Relaxed structures from a DFT study of gaseous GeH2(iPr); name: dihydrido(isopropyl)germanium

They can include metastable forms and fragments. An ion may have rearranged or come apart. Learned potentials proposed many of the starting structures.

The neutral form of GeH2(iPr) (3 C, 1 Ge and 9 H atoms, doublet), relaxed in ωB97X-D3(BJ):
13
pbc="F F F"
Ge 0.678 -0.827 1.55
H 0.831 0.109 2.775
H -0.066 -2.115 1.981
C 0.415 1.386 -0.306
C -0.281 0.082 0.089
C -0.487 -0.853 -1.105
H -0.164 1.925 -1.075
H 1.417 1.189 -0.725
H 0.541 2.062 0.555
H -1.268 0.324 0.525
H 0.479 -1.139 -1.555
H -1.086 -0.362 -1.891
H -1.007 -1.78 -0.816

The cation of GeH2(iPr) (3 C, 1 Ge and 9 H atoms, charge +1, singlet), relaxed in ωB97X-D3(BJ):
13
pbc="F F F"
Ge -1.337 0.6 -0.795
H -1.433 1.541 -1.988
H -2.383 -0.5 -0.659
C 0.756 -0.451 -0.898
C 0.248 0.5 0.237
C 0.187 -0.126 1.624
H 0.034 -0.646 -1.761
H 1.638 -0.049 -1.414
H 0.944 -1.463 -0.514
H 0.799 1.449 0.221
H -0.219 0.585 2.359
H -0.435 -1.035 1.64
H 1.201 -0.404 1.949

The anion of GeH2(iPr) (3 C, 1 Ge and 9 H atoms, charge -1, singlet), relaxed in ωB97X-D3(BJ):
13
pbc="F F F"
Ge 0.203 1.868 -0.845
H 1.775 1.737 -1.188
H 0.456 2.249 0.707
C 0.981 -0.788 0.374
C -0.1 -0.127 -0.481
C -1.482 -0.335 0.143
H 0.793 -1.872 0.543
H 1.976 -0.682 -0.088
H 1.036 -0.301 1.365
H -0.098 -0.609 -1.479
H -1.543 0.174 1.124
H -1.719 -1.406 0.315
H -2.278 0.092 -0.49

The neutral form of GeH(iPr) (3 C, 1 Ge and 8 H atoms, singlet), relaxed in ωB97X-D3(BJ):
12
pbc="F F F"
Ge -1.562 -0.211 1.499
H -0.992 -1.695 1.367
C -0.424 -0.335 -1.226
C -0.364 0.48 0.065
C 1.046 0.473 0.668
H 0.247 0.08 -1.987
H -1.43 -0.353 -1.656
H -0.122 -1.37 -1.041
H -0.651 1.516 -0.145
H 1.381 -0.55 0.864
H 1.103 1.033 1.61
H 1.768 0.931 -0.018

The cation of GeH(iPr) (3 C, 1 Ge and 8 H atoms, charge +1, doublet), relaxed in ωB97X-D3(BJ):
12
pbc="F F F"
Ge -1.266 -0.757 1.393
H -0.508 -2.118 1.473
C -0.505 -0.299 -1.22
C -0.407 0.475 0.095
C 1.011 0.634 0.644
H 0.054 0.266 -1.975
H -1.531 -0.397 -1.58
H -0.04 -1.289 -1.16
H -0.958 1.414 0.072
H 1.525 -0.325 0.763
H 1.041 1.186 1.586
H 1.583 1.211 -0.09

The anion of GeH(iPr) (3 C, 1 Ge and 8 H atoms, charge -1, doublet), relaxed in ωB97X-D3(BJ):
12
pbc="F F F"
Ge -1.702 -0.284 1.463
H -0.966 -1.731 1.491
C -0.408 -0.305 -1.228
C -0.362 0.461 0.092
C 1.065 0.48 0.636
H 0.287 0.109 -1.98
H -1.414 -0.299 -1.659
H -0.133 -1.353 -1.064
H -0.675 1.497 -0.097
H 1.392 -0.54 0.867
H 1.131 1.057 1.564
H 1.785 0.908 -0.084
